Relaxed structures from a DFT study of an adatom of Na on free-standing monolayer 1T-SnS2

They can include metastable forms and reference structures, such as a clean host or a free molecule. Learned potentials proposed many of the starting structures, and made any amorphous part.

A slab (NaS72Sn36, net moment 1 μB), relaxed in rev-vdW-DF2:
109
Lattice="22.0974 0 0 -11.0487 19.1369 0 0 0 19" pbc="T T F"
S 1.845 1.059 7.097
S 5.528 1.063 7.107
S 9.208 1.052 7.11
S 12.888 1.064 7.108
S 16.57 1.061 7.098
S 20.256 1.063 7.099
S -0.001 4.256 7.098
S 3.717 4.271 7.08
S 7.365 4.257 7.097
S 11.052 4.258 7.101
S 14.698 4.273 7.086
S 18.415 4.257 7.101
S -1.843 7.427 7.116
S 1.843 7.444 7.105
S 5.529 7.437 7.095
S 9.21 7.442 7.099
S 12.888 7.439 7.106
S 16.571 7.445 7.115
S -3.691 10.636 7.123
S 0.005 10.636 7.117
S 3.673 10.637 7.105
S 7.373 10.63 7.097
S 11.046 10.63 7.104
S 14.742 10.636 7.119
S -5.524 13.811 7.123
S -1.843 13.82 7.124
S 1.84 13.813 7.115
S 5.525 13.818 7.105
S 9.21 13.781 7.083
S 12.893 13.817 7.113
S -7.379 17.017 7.115
S -3.675 17.013 7.119
S -0.008 17.014 7.117
S 3.697 17.019 7.112
S 7.363 17.008 7.097
S 11.054 17.008 7.099
Sn 3.696 0 8.593
Sn 7.37 -0.001 8.599
Sn 11.045 -0.001 8.599
Sn 14.719 0 8.593
Sn -1.841 3.207 8.552
Sn 1.89 3.217 8.552
Sn 5.541 3.193 8.583
Sn 9.208 3.19 8.59
Sn 12.875 3.193 8.588
Sn 16.526 3.217 8.556
Sn -3.689 6.389 8.598
Sn 0.007 6.389 8.593
Sn 3.695 6.391 8.582
Sn 7.37 6.381 8.583
Sn 11.045 6.381 8.59
Sn 14.721 6.391 8.592
Sn -5.525 9.572 8.607
Sn -1.841 9.571 8.606
Sn 1.843 9.572 8.596
Sn 5.526 9.568 8.586
Sn 9.208 9.563 8.588
Sn 12.89 9.568 8.6
Sn 7.362 12.741 8.584
Sn 11.054 12.741 8.59
Sn -7.362 12.755 8.607
Sn -3.681 12.758 8.611
Sn 0 12.758 8.606
Sn 3.681 12.755 8.594
Sn -9.201 15.936 8.596
Sn -5.521 15.946 8.607
Sn -1.841 15.946 8.607
Sn 1.839 15.946 8.601
Sn 5.519 15.936 8.591
Sn 9.208 15.891 8.554
Sn -11.032 19.127 8.55
Sn 7.35 19.127 8.55
S -0.018 2.115 10.065
S 3.691 2.129 10.069
S 7.357 2.125 10.08
S 11.057 2.124 10.082
S 14.725 2.127 10.072
S 18.434 2.114 10.066
S -1.839 5.297 10.071
S 1.848 5.321 10.068
S 5.525 5.316 10.068
S 9.206 5.326 10.075
S 12.889 5.315 10.075
S 16.569 5.319 10.075
S -3.69 8.494 10.094
S 0.012 8.494 10.088
S 3.678 8.498 10.077
S 7.373 8.499 10.073
S 11.038 8.499 10.08
S 14.738 8.497 10.089
S -5.524 11.694 10.097
S -1.839 11.701 10.096
S 1.845 11.694 10.086
S 5.527 11.702 10.077
S 9.206 11.694 10.072
S 12.887 11.704 10.088
S -7.379 14.882 10.093
S -3.676 14.882 10.097
S -0.004 14.881 10.093
S 3.698 14.88 10.085
S 7.363 14.876 10.069
S 11.05 14.877 10.073
S -9.222 18.083 10.07
S -5.528 18.089 10.089
S -1.841 18.076 10.089
S 1.846 18.087 10.087
S 5.541 18.082 10.068
S 9.208 18.094 10.064
Na 20.257 1.053 11.92

A slab (NaS72Sn36, charge -1), relaxed in r2SCAN+rVV10:
109
Lattice="21.931 0 0 -10.9655 18.9928 0 0 0 19" pbc="T T F"
S 1.904 1.099 7.145
S 20.028 1.099 7.144
S 10.967 16.795 7.143
S 5.49 1.075 7.203
S 9.16 1.063 7.23
S 12.772 1.063 7.229
S 16.442 1.076 7.2
S 0.002 4.22 7.217
S 3.677 4.217 7.203
S 7.324 4.229 7.221
S 10.966 4.207 7.226
S 14.609 4.228 7.219
S 18.257 4.217 7.201
S -1.808 7.402 7.234
S 1.811 7.401 7.234
S 5.501 7.402 7.23
S 9.126 7.394 7.227
S 12.807 7.394 7.226
S 16.432 7.403 7.229
S 7.307 10.529 7.23
S 10.967 10.538 7.221
S 14.626 10.53 7.23
S -3.652 10.554 7.246
S 3.654 10.553 7.246
S -5.46 13.726 7.235
S 5.462 13.725 7.233
S 9.153 13.701 7.201
S 12.781 13.701 7.202
S -7.309 16.884 7.217
S -3.651 16.861 7.235
S 0 16.881 7.246
S 3.652 16.86 7.232
S 7.311 16.883 7.215
S 0.001 10.539 7.251
S -1.838 13.724 7.251
S 1.839 13.724 7.25
Sn 0 0 8.48
Sn 3.685 0.016 8.647
Sn 18.247 0.016 8.644
Sn 1.856 3.184 8.646
Sn 20.077 3.184 8.646
Sn 9.137 15.794 8.644
Sn 12.796 15.794 8.645
Sn 7.321 0.002 8.695
Sn 10.966 0.001 8.707
Sn 14.612 0.002 8.693
Sn 5.503 3.177 8.679
Sn 9.144 3.168 8.697
Sn 12.789 3.168 8.695
Sn 16.43 3.177 8.677
Sn -3.66 6.34 8.693
Sn 0.001 6.338 8.7
Sn 3.662 6.339 8.695
Sn 7.315 6.335 8.696
Sn 10.967 6.332 8.697
Sn 14.618 6.335 8.696
Sn -5.482 9.497 8.707
Sn -1.827 9.499 8.716
Sn 1.829 9.498 8.714
Sn 5.484 9.497 8.707
Sn 9.138 9.492 8.697
Sn 12.795 9.492 8.695
Sn 10.966 12.64 8.679
Sn -7.305 12.653 8.695
Sn -3.653 12.662 8.715
Sn 0.001 12.663 8.724
Sn 3.655 12.661 8.715
Sn 7.307 12.653 8.694
Sn -5.476 15.825 8.701
Sn -1.825 15.827 8.716
Sn 1.827 15.827 8.713
Sn 5.478 15.824 8.697
S 0 2.127 10.099
S 3.647 2.106 10.131
S 18.285 2.106 10.128
S 10.966 14.782 10.129
S -9.123 17.929 10.099
S 9.122 17.929 10.098
S 7.308 2.133 10.163
S 10.967 2.113 10.17
S 14.625 2.134 10.161
S -1.812 5.248 10.153
S 1.814 5.248 10.154
S 5.502 5.263 10.163
S 9.125 5.269 10.166
S 12.808 5.268 10.165
S 16.432 5.262 10.161
S 0.001 8.435 10.181
S 7.313 8.44 10.17
S 14.619 8.441 10.169
S -3.657 8.453 10.178
S 3.658 8.454 10.178
S 10.967 8.458 10.166
S -5.473 11.599 10.178
S -1.843 11.598 10.19
S 1.845 11.598 10.189
S 5.475 11.599 10.178
S 9.16 11.6 10.162
S 12.773 11.599 10.162
S -7.327 14.8 10.154
S -3.66 14.776 10.181
S 0.002 14.792 10.189
S 3.662 14.777 10.179
S 7.328 14.8 10.152
S -5.514 17.94 10.155
S -1.815 17.935 10.179
S 1.817 17.934 10.177
S 5.516 17.939 10.151
Na -0.001 0 11.857

A slab (NaS72Sn36, charge -1), relaxed in rev-vdW-DF2:
109
Lattice="22.0974 0 0 -11.0487 19.1369 0 0 0 19" pbc="T T F"
S 1.923 1.111 7.124
S 20.175 1.111 7.122
S 11.049 16.918 7.12
S 5.533 1.087 7.193
S 9.232 1.076 7.226
S 12.867 1.076 7.224
S 16.566 1.087 7.19
S 3.708 4.249 7.193
S 11.049 4.239 7.229
S 18.392 4.249 7.19
S 0.001 4.253 7.202
S 7.381 4.262 7.221
S 14.717 4.262 7.218
S 9.195 7.449 7.228
S 12.903 7.449 7.226
S -1.822 7.457 7.22
S 1.824 7.456 7.221
S 5.547 7.457 7.225
S 16.552 7.458 7.223
S -3.683 10.631 7.231
S 0.001 10.615 7.231
S 3.684 10.631 7.231
S 7.364 10.605 7.222
S 11.049 10.614 7.215
S 14.735 10.605 7.221
S -5.502 13.831 7.218
S -1.855 13.831 7.231
S 1.856 13.83 7.231
S 5.503 13.831 7.218
S 9.223 13.803 7.186
S 12.876 13.803 7.187
S -7.364 17.013 7.201
S -3.678 16.989 7.221
S 0.001 17.012 7.233
S 3.68 16.989 7.22
S 7.366 17.012 7.2
Sn 0.001 0 8.468
Sn 3.714 0.016 8.65
Sn 18.384 0.016 8.648
Sn 1.871 3.209 8.65
Sn 20.227 3.209 8.648
Sn 9.206 15.913 8.646
Sn 12.892 15.913 8.646
Sn 7.377 0.002 8.707
Sn 11.049 0.001 8.719
Sn 14.722 0.002 8.705
Sn 5.545 3.201 8.693
Sn 9.213 3.192 8.717
Sn 12.886 3.192 8.716
Sn 16.554 3.201 8.689
Sn -3.689 6.388 8.704
Sn 0.001 6.386 8.704
Sn 3.69 6.388 8.707
Sn 7.37 6.383 8.717
Sn 11.049 6.38 8.719
Sn 14.728 6.383 8.714
Sn -5.524 9.569 8.716
Sn -1.841 9.571 8.716
Sn 1.842 9.571 8.717
Sn 5.525 9.569 8.717
Sn 9.207 9.564 8.713
Sn 12.892 9.564 8.713
Sn -7.361 12.749 8.7
Sn 7.363 12.749 8.7
Sn 11.049 12.735 8.685
Sn -3.681 12.757 8.716
Sn 0.001 12.758 8.718
Sn 3.682 12.757 8.715
Sn -5.518 15.945 8.703
Sn -1.839 15.947 8.717
Sn 1.841 15.947 8.717
Sn 5.52 15.945 8.702
S 0 2.142 10.115
S -9.194 18.066 10.114
S 9.197 18.067 10.113
S 3.672 2.12 10.156
S 11.05 2.127 10.207
S 18.426 2.121 10.153
S 7.361 2.15 10.198
S 14.738 2.15 10.195
S -1.823 5.286 10.177
S 1.823 5.286 10.179
S 5.542 5.3 10.198
S 9.192 5.308 10.207
S 12.907 5.307 10.205
S 16.557 5.3 10.194
S -3.683 8.521 10.204
S 0 8.5 10.202
S 3.684 8.521 10.205
S 7.366 8.507 10.205
S 11.05 8.525 10.205
S 14.733 8.506 10.204
S -5.512 11.688 10.202
S -1.856 11.686 10.207
S 1.858 11.687 10.208
S 5.514 11.689 10.203
S 9.231 11.69 10.192
S 12.868 11.689 10.192
S -7.383 14.914 10.176
S -3.687 14.887 10.201
S 0.001 14.903 10.208
S 3.689 14.888 10.201
S 7.384 14.915 10.175
S 11.049 14.897 10.15
S -5.56 18.073 10.179
S -1.828 18.066 10.206
S 1.83 18.066 10.205
S 5.561 18.074 10.177
Na 0.002 -0.001 11.88
